Relaxed structures: I41/amd Sn(110) on I-42d CuInS2(101)

8 cells of Sn(110) on 3 of CuInS2(101), with [1-1-2] along [1-3-1]; the film is strained by −0.1% and −2.8% in the plane and +1.1% along its normal. The learned potential PET-MAD placed the film on the substrate, for up to three pairs of terminations. DFT then relaxed up to 6 Å on each side of the interface, with the rest of the substrate held and the rest of the film rigid, and the same atoms of each slab alone.

The interface (Cu30In30S60Sn48), relaxed in r2SCAN+rVV10:
168
Lattice="8.2456 6.1944 0 -8.2456 6.1944 0 0 0 50.4" pbc="T T F"
S 1.465 2.058 7.115
S -1.284 8.253 7.115
S 4.213 8.253 7.115
Cu -0.006 0.662 7.752
Cu -2.754 6.857 7.752
Cu 2.743 6.857 7.752
Cu 0.31 3.42 8.403
Cu -2.439 9.614 8.403
Cu 3.059 9.614 8.403
S -4.255 5.568 8.582
S 1.242 5.568 8.582
S 6.739 5.568 8.582
In -5.601 7.635 9.163
In -0.104 7.635 9.163
In 5.393 7.635 9.163
S -1.273 3.237 9.946
S 4.224 3.237 9.946
S 1.476 9.432 9.946
In -2.747 5.154 10.531
In 2.75 5.154 10.531
In 0.001 11.348 10.531
S -6.851 7.053 11.27
S -1.354 7.053 11.27
S 4.143 7.053 11.27
Cu 0.013 2.629 11.753
Cu -2.736 8.823 11.753
Cu 2.762 8.823 11.753
S -4.282 4.486 12.364
S 1.215 4.486 12.364
S -1.534 10.68 12.364
Cu -5.497 6.339 12.98
Cu 0 6.339 12.98
Cu 5.497 6.339 12.98
S -1.374 1.927 13.453
S -4.123 8.122 13.453
S 1.374 8.122 13.453
In -2.748 3.852 14.212
In 2.748 3.852 14.212
In 0 10.046 14.212
S -6.712 5.705 14.828
S -1.215 5.705 14.828
S 4.282 5.705 14.828
In 0 1.364 15.443
In -2.748 7.559 15.443
In 2.748 7.559 15.443
S -4.123 3.289 16.202
S 1.374 3.289 16.202
S -1.374 9.483 16.202
Cu -5.497 5.071 16.675
Cu 0 5.071 16.675
Cu 5.497 5.071 16.675
S -4.282 6.925 17.291
S 1.215 6.925 17.291
S 6.712 6.925 17.291
Cu -2.748 2.584 17.907
Cu 2.748 2.584 17.907
Cu 0 8.778 17.907
S -1.374 4.367 18.379
S 4.123 4.367 18.379
S 1.374 10.561 18.379
In 0 0.097 19.138
In -2.748 6.291 19.138
In 2.749 6.291 19.138
S 1.534 1.95 19.754
S -1.215 8.144 19.754
S 4.282 8.144 19.754
In 0 3.803 20.37
In -2.748 9.998 20.37
In 2.748 9.998 20.37
S -4.123 5.728 21.128
S 1.374 5.728 21.128
S 6.871 5.728 21.128
Cu -5.497 7.51 21.601
Cu 0 7.51 21.601
Cu 5.497 7.51 21.601
S -1.534 3.17 22.217
S 3.963 3.17 22.217
S 1.215 9.364 22.217
Cu -2.748 5.023 22.833
Cu 2.748 5.023 22.833
Cu 0 11.217 22.833
S -6.871 6.806 23.306
S -1.374 6.806 23.306
S 4.123 6.806 23.306
In 0 2.536 24.064
In -2.748 8.73 24.064
In 2.748 8.73 24.064
S -3.963 4.389 24.68
S 1.534 4.389 24.68
S -1.215 10.584 24.68
In -5.497 6.243 25.296
In 0 6.243 25.296
In 5.497 6.243 25.296
S -4.117 8.172 26.05
S 1.369 8.176 26.04
S -1.389 1.975 26.051
Cu -2.765 3.749 26.549
Cu 2.783 3.771 26.501
Cu 0.002 9.958 26.544
S -1.573 5.638 27.105
S -7.05 5.635 27.169
S 3.982 5.612 27.155
Cu 2.746 7.48 27.739
Cu -0.089 1.268 27.822
Cu -2.739 7.521 27.775
S 1.323 3.08 28.118
S 4.128 9.236 28.254
S -1.311 9.25 28.285
In 0.003 5.016 28.916
In -5.459 5 28.974
In 5.599 5.031 28.955
S 1.549 6.808 29.539
S -3.988 6.892 29.576
S 6.992 6.911 29.704
In 2.588 2.444 30.141
In -0.074 8.521 30.406
In -3.032 2.358 30.457
S -1.603 4.547 30.757
S 4.131 4.373 30.92
S 1.577 10.402 31.057
Sn -2.388 9.082 32.289
Sn 1.096 1.71 32.401
Sn 3.672 6.633 32.631
Sn -4.451 3.763 32.725
Sn -0.206 4.241 32.849
Sn -0.303 11.584 32.815
Sn -4.259 6.802 33.012
Sn 0.525 7.073 33.008
Sn 5.893 6.794 34.822
Sn -2.142 3.652 34.932
Sn -6.396 5.37 34.973
Sn -1.94 6.762 34.961
Sn 2.191 8.556 34.966
Sn 2.167 2.31 35.095
Sn 2.221 5.312 35.1
Sn -2.11 9.887 35.165
Sn -0.051 3.089 36.997
Sn -4.121 4.714 37.027
Sn 0.101 9.283 37.03
Sn -0.02 0.062 37.082
Sn 0.065 6.173 37.089
Sn -4.021 7.736 37.08
Sn 4.143 7.752 37.074
Sn 4.186 4.691 37.171
Sn -2.008 2.276 39.16
Sn 2.115 3.825 39.16
Sn -2.008 5.373 39.16
Sn 6.238 5.373 39.16
Sn -6.131 6.922 39.16
Sn 2.115 6.922 39.16
Sn -2.008 8.471 39.16
Sn 2.115 10.019 39.16
Sn 0.055 1.492 41.306
Sn 0.055 4.589 41.306
Sn -4.068 6.138 41.306
Sn 4.178 6.138 41.306
Sn 0.055 7.686 41.306
Sn -4.068 9.235 41.306
Sn 4.178 9.235 41.306
Sn 0.055 10.784 41.306
Sn 2.116 2.272 43.309
Sn -2.006 3.82 43.309
Sn -6.129 5.369 43.309
Sn 2.116 5.369 43.309
Sn -2.006 6.918 43.309
Sn 6.239 6.918 43.309
Sn 2.116 8.466 43.309
Sn -2.006 10.015 43.309

The strained slab of I41/amd Sn(110) alone (Sn48), relaxed in r2SCAN+rVV10:
48
Lattice="8.2456 6.1944 0 -8.2456 6.1944 0 0 0 24" pbc="T T F"
Sn 0.177 1.097 6.751
Sn 0.179 4.194 6.753
Sn -3.944 5.743 6.751
Sn 4.301 5.744 6.75
Sn 0.18 7.291 6.75
Sn -3.944 8.84 6.751
Sn 4.299 8.841 6.751
Sn 0.177 10.389 6.751
Sn 2.087 2.52 8.732
Sn -2.037 4.07 8.732
Sn -6.159 5.617 8.731
Sn 2.088 5.617 8.733
Sn -2.034 7.167 8.732
Sn 6.209 7.167 8.732
Sn 2.086 8.715 8.732
Sn -2.036 10.264 8.732
Sn -0.008 2.939 10.931
Sn -4.131 4.49 10.931
Sn 4.115 4.49 10.931
Sn -0.008 6.036 10.931
Sn -4.13 7.587 10.931
Sn 4.114 7.587 10.931
Sn -0.008 9.134 10.931
Sn -0.008 12.231 10.931
Sn -2.123 2.415 13.028
Sn 2 3.964 13.028
Sn -2.123 5.512 13.028
Sn 6.122 5.512 13.028
Sn -6.246 7.061 13.028
Sn 2 7.061 13.028
Sn -2.123 8.61 13.028
Sn 2 10.158 13.028
Sn -0.06 1.631 15.174
Sn -4.183 3.18 15.174
Sn 4.062 3.18 15.174
Sn -0.061 4.728 15.174
Sn -4.183 6.277 15.174
Sn 4.062 6.277 15.174
Sn -0.06 7.825 15.174
Sn -0.061 10.923 15.174
Sn 2.001 2.411 17.177
Sn -2.122 3.959 17.177
Sn -6.244 5.508 17.177
Sn 2.001 5.508 17.177
Sn -2.122 7.056 17.177
Sn 6.124 7.056 17.177
Sn 2.001 8.605 17.177
Sn -2.122 10.154 17.177

The interface (Cu30In30S60Sn48), relaxed in r2SCAN+rVV10:
168
Lattice="8.2456 6.1944 0 -8.2456 6.1944 0 0 0 50.4" pbc="T T F"
S -4.144 5.666 7.101
S 1.353 5.666 7.101
S 6.85 5.666 7.101
S -1.138 3.288 8.302
S 4.359 3.288 8.302
S 1.611 9.483 8.302
In -5.107 7.411 8.386
In 0.39 7.411 8.386
In 5.887 7.411 8.386
In -2.731 5.019 8.967
In 2.766 5.019 8.967
In 0.017 11.214 8.967
S -6.98 7.021 9.884
S -1.483 7.021 9.884
S 4.014 7.021 9.884
Cu -0.102 2.672 10.242
Cu -2.851 8.867 10.242
Cu 2.646 8.867 10.242
S -4.26 4.461 10.886
S 1.237 4.461 10.886
S -1.512 10.655 10.886
Cu -5.479 6.309 11.488
Cu 0.018 6.309 11.488
Cu 5.515 6.309 11.488
S -1.388 1.922 11.998
S -4.137 8.117 11.998
S 1.36 8.117 11.998
In -2.748 3.852 12.746
In 2.748 3.852 12.746
In 0 10.046 12.746
S -6.712 5.705 13.361
S -1.215 5.705 13.361
S 4.282 5.705 13.361
In 0 1.364 13.977
In -2.748 7.559 13.977
In 2.748 7.559 13.977
S -4.123 3.289 14.736
S 1.374 3.289 14.736
S -1.374 9.483 14.736
Cu -5.497 5.071 15.209
Cu 0 5.071 15.209
Cu 5.497 5.071 15.209
S -4.282 6.925 15.825
S 1.215 6.925 15.825
S 6.712 6.925 15.825
Cu -2.748 2.584 16.44
Cu 2.748 2.584 16.44
Cu 0 8.778 16.44
S -1.374 4.367 16.913
S 4.123 4.367 16.913
S 1.374 10.561 16.913
In 0 0.097 17.672
In -2.748 6.291 17.672
In 2.749 6.291 17.672
S 1.534 1.95 18.288
S -1.215 8.144 18.288
S 4.282 8.144 18.288
In 0 3.803 18.904
In -2.748 9.998 18.904
In 2.748 9.998 18.904
S -4.123 5.728 19.662
S 1.374 5.728 19.662
S 6.871 5.728 19.662
Cu -5.497 7.51 20.135
Cu 0 7.51 20.135
Cu 5.497 7.51 20.135
S -1.534 3.17 20.751
S 3.963 3.17 20.751
S 1.215 9.364 20.751
Cu -2.748 5.023 21.367
Cu 2.748 5.023 21.367
Cu 0 11.217 21.367
S -6.871 6.806 21.839
S -1.374 6.806 21.839
S 4.123 6.806 21.839
In 0 2.536 22.598
In -2.748 8.73 22.598
In 2.748 8.73 22.598
S -3.963 4.389 23.214
S 1.534 4.389 23.214
S -1.215 10.584 23.214
In -5.497 6.243 23.83
In 0 6.243 23.83
In 5.497 6.243 23.83
S -1.374 1.972 24.589
S -4.123 8.167 24.589
S 1.374 8.167 24.589
Cu -2.748 3.755 25.061
Cu 2.748 3.755 25.061
Cu 0 9.95 25.061
S -7.031 5.609 25.677
S -1.534 5.609 25.677
S 3.963 5.609 25.677
Cu -0.001 1.27 26.297
Cu 2.732 7.445 26.286
Cu -2.745 7.467 26.297
S 4.1 9.237 26.719
S 1.369 3.057 26.772
S -1.35 9.237 26.761
In 5.481 4.926 27.533
In -5.439 5.005 27.482
In -0.005 4.974 27.527
S 1.542 6.823 28.142
S 6.992 6.827 28.125
S -4.001 6.916 28.146
In -2.82 2.477 28.735
In -0.003 8.694 28.782
In 2.606 2.49 28.865
S -1.517 4.484 29.447
S 1.416 10.656 29.47
S 4.143 4.348 29.554
Cu -7.936 6.408 29.666
Cu -2.53 6.545 29.819
Cu 2.839 6.2 29.91
S 4.057 7.989 30.656
S 1.211 1.903 30.793
S -1.186 8.058 30.796
Cu 2.591 9.637 31.122
Cu -0.422 3.412 31.168
Cu -3.122 9.209 31.211
Sn 1.183 5.563 31.948
Sn -3.671 6.761 32.312
Sn 6.223 7.643 32.384
Sn 2.993 3.328 32.916
Sn -6.085 5.182 32.993
Sn -2.022 10.827 33.004
Sn -1.59 4.679 33.124
Sn 1.915 8.192 33.201
Sn 4.365 7.759 34.733
Sn -8.154 6.25 34.824
Sn 0.265 3.03 34.889
Sn -0.144 9.36 34.903
Sn 0.07 6.274 35.034
Sn -4.104 4.534 35.144
Sn -4.052 7.714 35.094
Sn 4.278 4.784 35.287
Sn -1.925 2.413 37.011
Sn -6.147 6.88 37.028
Sn 2.107 3.835 37.107
Sn -2.007 5.492 37.082
Sn 2.198 6.933 37.059
Sn -1.986 8.59 37.076
Sn 2.016 9.971 37.098
Sn 6.351 5.572 37.201
Sn 0.084 1.573 39.175
Sn -4.039 3.121 39.175
Sn 0.084 4.67 39.175
Sn -4.039 6.218 39.175
Sn 4.207 6.218 39.175
Sn 0.084 7.767 39.175
Sn -4.039 9.316 39.175
Sn 0.084 10.864 39.175
Sn 2.144 2.337 41.321
Sn -1.979 3.886 41.321
Sn -6.102 5.434 41.321
Sn 2.144 5.434 41.321
Sn -1.979 6.983 41.321
Sn 6.267 6.983 41.321
Sn 2.144 8.532 41.321
Sn -1.979 10.08 41.321
Sn 0.082 3.117 43.324
Sn -4.041 4.665 43.324
Sn 4.205 4.665 43.324
Sn -8.163 6.214 43.324
Sn 0.082 6.214 43.324
Sn -4.041 7.763 43.324
Sn 4.205 7.763 43.324
Sn 0.082 9.311 43.324
